Relaxed structures: Ca(OH)2 on MoO3

In the stack, the two sheets are strained by up to about 3% to share a cell.

The stack (Ca12H24Mo20O84), relaxed in r2SCAN+rVV10:
140
Lattice="7.2501 0 0 3.6251 18.9829 0 0 0 26.3522" pbc="T T F"
O 0.903 3.657 6.954
O 4.528 3.657 6.954
O 4.529 7.454 6.951
O 8.154 7.454 6.951
O 4.528 11.25 6.954
O 8.153 11.25 6.954
O 4.528 15.047 6.954
O 8.153 15.047 6.954
O 4.528 18.843 6.953
O 8.154 18.843 6.953
Mo 0.905 3.572 8.622
Mo 4.53 3.572 8.622
Mo 4.531 7.369 8.619
Mo 8.156 7.369 8.619
Mo 4.53 11.166 8.622
Mo 8.155 11.166 8.622
Mo 4.53 14.962 8.623
Mo 8.155 14.962 8.623
Mo 4.531 18.758 8.622
Mo 8.156 18.758 8.622
O 0.905 1.815 8.901
O 4.53 1.815 8.901
O 4.531 5.613 8.901
O 8.156 5.613 8.901
O 4.53 9.408 8.901
O 8.156 9.408 8.901
O 4.53 13.205 8.902
O 8.155 13.205 8.902
O 4.531 17.002 8.902
O 8.156 17.002 8.902
O 2.718 0.003 9.208
O 6.343 0.003 9.208
O 2.718 3.8 9.208
O 6.343 3.8 9.208
O 2.719 7.596 9.207
O 6.344 7.596 9.207
O 2.718 11.393 9.207
O 6.343 11.393 9.207
O 6.343 15.189 9.208
O 9.968 15.189 9.208
O 0.907 0 11.082
O 4.533 0 11.082
O 0.906 3.797 11.084
O 4.531 3.797 11.084
O 4.533 7.595 11.072
O 8.158 7.595 11.072
O 4.531 11.392 11.085
O 8.156 11.392 11.085
O 4.531 15.188 11.086
O 8.156 15.188 11.086
O 2.719 1.98 11.386
O 6.344 1.98 11.386
O 2.72 5.776 11.383
O 6.345 5.776 11.383
O 2.72 9.576 11.38
O 6.345 9.576 11.38
O 2.719 13.372 11.388
O 6.344 13.372 11.388
O 6.345 17.167 11.387
O 9.97 17.167 11.387
Mo 2.721 0.222 11.648
Mo 6.346 0.222 11.648
Mo 2.717 4.019 11.649
Mo 6.342 4.019 11.649
Mo 2.722 7.817 11.633
Mo 6.347 7.817 11.633
Mo 2.719 11.614 11.651
Mo 6.344 11.614 11.651
Mo 6.344 15.409 11.653
Mo 9.969 15.409 11.653
O 2.723 0.131 13.326
O 6.348 0.131 13.326
O 2.717 3.928 13.327
O 6.342 3.928 13.327
O 2.725 7.724 13.31
O 6.35 7.724 13.31
O 2.721 11.524 13.329
O 6.346 11.524 13.329
O 6.343 15.322 13.331
O 9.968 15.322 13.331
H 2.143 1.199 15.178
H 5.768 1.199 15.178
H 3.909 4.376 15.179
H 7.534 4.376 15.179
H 2.151 7.561 15.197
H 5.776 7.561 15.197
H 3.912 10.738 15.174
H 7.537 10.738 15.174
H 5.765 13.901 15.172
H 9.39 13.901 15.172
H 3.92 17.04 15.167
H 7.545 17.04 15.167
O 2.112 1.245 16.141
O 5.737 1.245 16.141
O 3.95 4.404 16.142
O 7.575 4.404 16.142
O 3.948 10.709 16.138
O 7.573 10.709 16.138
O 5.74 13.874 16.136
O 9.365 13.874 16.136
O 3.941 17.052 16.132
O 7.566 17.052 16.132
O 2.106 7.554 16.161
O 5.731 7.554 16.161
Ca 0.307 0.173 17.229
Ca 3.932 0.173 17.229
Ca 2.127 3.338 17.229
Ca 5.752 3.338 17.229
Ca 3.932 6.5 17.24
Ca 7.557 6.5 17.24
Ca 2.126 9.66 17.235
Ca 5.751 9.66 17.235
Ca 3.933 12.82 17.231
Ca 7.558 12.82 17.231
Ca 5.751 15.987 17.226
Ca 9.376 15.987 17.226
O 3.938 2.276 18.369
O 7.563 2.276 18.369
O 2.122 5.438 18.373
O 5.747 5.438 18.373
O 3.937 8.607 18.376
O 7.562 8.607 18.376
O 5.748 11.766 18.37
O 9.373 11.766 18.37
O 3.938 14.931 18.364
O 7.563 14.931 18.364
O 5.748 18.094 18.366
O 9.373 18.094 18.366
H 3.935 2.278 19.333
H 7.56 2.278 19.333
H 2.122 5.44 19.337
H 5.747 5.44 19.337
H 3.935 8.608 19.339
H 7.56 8.608 19.339
H 5.747 11.769 19.333
H 9.372 11.769 19.333
H 3.935 14.934 19.328
H 7.56 14.934 19.328
H 5.747 18.097 19.33
H 9.372 18.097 19.33
